Relaxed surfaces of MgZn3Te4 (P-43m)

Miller indices refer to the conventional cell with roughly a = 6.2 Å. A slab's termination, or an adsorbate's site, needn't be the most stable one. Unless it was free, the lattice is the bulk crystal's, which may come from another functional.

A (110) slab (3 Mg, 12 Te and 9 Zn atoms), relaxed in r2SCAN+rVV10 with the first 8 atoms held:
24
Lattice="6.1753 0 0 0 8.7332 0 0 0 25.2999" pbc="T T F"
Te 1.589 4.367 11.527
Zn 3.088 2.183 11.59
Zn 3.088 6.55 11.59
Te 1.589 0 11.653
Zn 0 0 13.773
Te 4.587 2.12 13.773
Mg 0 4.367 13.773
Te 4.587 6.613 13.773
Te 1.607 0 6.959
Te 1.407 4.367 7.093
Zn 2.67 2.212 7.784
Zn 2.67 6.521 7.784
Mg 0.098 0 9.279
Zn 0.053 4.367 9.344
Te 4.644 2.239 9.454
Te 4.644 6.494 9.454
Te 1.621 0 15.876
Zn 3.146 2.178 16.026
Te 1.614 4.367 16.003
Zn 3.146 6.555 16.026
Zn 5.731 4.367 17.572
Mg 5.752 0 17.657
Te 4.436 2.271 18.309
Te 4.436 6.462 18.309

A (100) slab (3 Mg, 12 Te and 9 Zn atoms), relaxed in r2SCAN+rVV10:
24
Lattice="6.1753 0 0 0 6.1753 0 0 0 32.846" pbc="T T F"
Zn 3.088 0 8.563
Te 4.733 1.804 8.596
Te 1.442 4.371 8.596
Mg 0 0 10.189
Zn 3.088 3.088 10.286
Te 1.587 1.556 11.842
Te 4.588 4.62 11.842
Zn 0 3.088 13.316
Zn 3.088 0 13.362
Te 4.594 1.599 14.837
Te 1.582 4.576 14.837
Mg 0 0 16.423
Zn 3.088 3.088 16.423
Te 1.599 1.582 18.009
Te 4.576 4.594 18.009
Zn 3.088 0 19.53
Zn 0 3.088 19.484
Te 4.62 1.587 21.004
Te 1.556 4.588 21.004
Zn 3.088 3.088 22.56
Mg 0 0 22.657
Te 1.804 1.442 24.25
Te 4.371 4.733 24.25
Zn 0 3.088 24.283

A (331) slab (8 Mg, 32 Te and 24 Zn atoms), relaxed in r2SCAN+rVV10 with the first 27 atoms held:
64
Lattice="8.7332 0 0 4.3666 19.0337 0 0 0 24.6426" pbc="T T F"
Te 2.247 2.461 10.035
Te 6.487 2.461 10.035
Te 4.367 12.05 10.117
Zn 4.367 4.007 10.399
Mg 8.733 4.007 10.399
Zn 6.55 13.524 10.399
Zn 10.917 13.524 10.399
Te 8.733 18.09 11.41
Te 2.247 8.471 11.451
Te 6.487 8.471 11.451
Te 4.367 18.061 11.533
Zn 2.183 0.501 11.816
Zn 6.55 0.501 11.816
Zn 4.367 10.018 11.816
Mg 8.733 10.018 11.816
Te 4.367 5.067 12.827
Te 6.487 14.482 12.868
Te 10.98 14.482 12.868
Te 8.733 5.038 12.95
Zn 2.183 6.512 13.232
Zn 6.55 6.512 13.232
Zn 4.367 16.028 13.232
Mg 8.733 16.028 13.232
Te 4.367 11.078 14.244
Te 2.12 1.459 14.285
Te 6.613 1.459 14.285
Te 8.733 11.049 14.367
Te 6.636 9.295 7.062
Te 10.831 9.295 7.062
Te 8.733 18.76 7.112
Te 4.367 18.987 7.057
Mg 4.367 10.428 7.929
Zn 2.223 0.785 8.024
Zn 6.51 0.785 8.024
Zn 8.733 10.34 8.062
Te 4.367 5.816 8.529
Te 8.733 5.954 8.548
Te 6.607 15.327 8.569
Te 10.859 15.327 8.569
Zn 2.22 7.28 8.752
Zn 6.514 7.28 8.752
Zn 8.733 16.785 8.908
Mg 4.367 16.863 8.888
Te 8.733 12.055 10.038
Mg 4.367 8.335 14.066
Zn 8.733 3.047 14.73
Zn 6.53 12.531 14.661
Zn 10.937 12.531 14.661
Mg 4.367 3.036 14.77
Zn 8.733 8.692 15.34
Zn 6.561 18.279 15.47
Zn 10.905 18.279 15.47
Te 2.249 7.54 15.789
Te 6.485 7.54 15.789
Te 4.367 16.992 15.822
Te 8.733 16.988 16.006
Zn 2.159 5.155 16.775
Zn 6.574 5.155 16.775
Mg 4.367 14.465 16.845
Zn 8.733 14.496 16.861
Te 8.733 3.824 17.248
Te 6.639 13.128 17.264
Te 10.828 13.128 17.264
Te 4.367 3.946 17.382

A (211) slab (5 Mg, 20 Te and 15 Zn atoms), relaxed in r2SCAN+rVV10 with the first 12 atoms held:
40
Lattice="8.7332 0 0 0 10.696 0 0 0 26.9619" pbc="T T F"
Zn 2.183 0 12.239
Zn 6.55 0 12.239
Te 2.12 2.648 12.202
Te 6.613 2.648 12.202
Zn 0 3.565 13.499
Mg 4.367 3.565 13.499
Te 4.367 6.317 13.499
Te 0 6.213 13.572
Te 2.247 9.779 14.723
Te 6.487 9.779 14.723
Zn 2.183 7.131 14.76
Zn 6.55 7.131 14.76
Te 6.806 9.928 6.999
Te 0.061 2.85 8.289
Te 4.332 2.887 8.261
Zn 6.635 7.868 8.325
Mg 4.811 0.306 8.63
Zn 8.337 0.43 8.803
Te 2.3 6.256 9.421
Zn 6.546 3.317 9.579
Zn 2.208 3.611 9.707
Te 6.491 6.058 9.973
Mg 0.205 7.015 10.949
Zn 4.18 7.057 10.984
Te 4.36 9.744 11.013
Te 0.007 9.821 10.999
Te 8.651 2.696 15.981
Te 4.424 2.638 16.107
Zn 4.353 10.648 16.105
Mg 0.022 10.61 16.165
Zn 2.162 3.693 16.681
Te 6.524 6.112 17.206
Te 2.098 6.222 17.305
Zn 6.571 3.417 17.586
Zn 8.576 7.459 17.921
Mg 4.395 7.568 18.051
Te 4.202 10.144 18.662
Te 0.109 9.79 18.803
Zn 6.581 0.367 19.136
Te 6.851 2.734 19.964

A (110) slab (6 Mg, 24 Te and 18 Zn atoms), relaxed in r2SCAN+rVV10:
48
Lattice="8.7332 0 0 0 12.3507 0 0 0 27.5465" pbc="T T F"
Te 0 10.718 6.98
Te 4.367 10.956 7.072
Zn 2.232 9.757 7.78
Zn 6.501 9.757 7.78
Mg 0 0.075 9.234
Te 2.246 1.65 9.206
Te 6.487 1.65 9.206
Zn 4.367 0.126 9.299
Te 2.25 7.685 9.399
Te 6.483 7.685 9.399
Mg 0 6.256 9.864
Zn 4.367 6.376 10.06
Te 4.367 10.706 11.416
Zn 2.16 2.812 11.478
Zn 6.573 2.812 11.478
Te 0 10.744 11.54
Te 4.367 4.378 11.619
Zn 2.174 9.249 11.665
Zn 6.559 9.249 11.665
Te 0 4.379 11.753
Zn 0 12.231 13.725
Mg 4.367 12.206 13.708
Te 2.126 1.473 13.782
Te 6.607 1.473 13.782
Mg 4.367 6.031 13.838
Zn 0 6.056 13.822
Te 2.126 7.648 13.765
Te 6.607 7.648 13.765
Te 0 10.554 15.793
Zn 2.174 3.074 15.882
Zn 6.559 3.074 15.882
Te 4.367 10.554 15.928
Te 0 4.569 16.007
Te 4.367 4.531 16.131
Zn 2.16 8.988 16.069
Zn 6.573 8.988 16.069
Zn 4.367 0.201 17.486
Mg 0 0.08 17.682
Te 2.25 1.509 18.148
Te 6.483 1.509 18.148
Zn 4.367 6.301 18.247
Mg 0 6.251 18.312
Te 2.246 7.825 18.34
Te 6.487 7.825 18.34
Zn 2.232 3.582 19.766
Zn 6.501 3.582 19.766
Te 4.367 4.781 20.475
Te 0 4.543 20.566
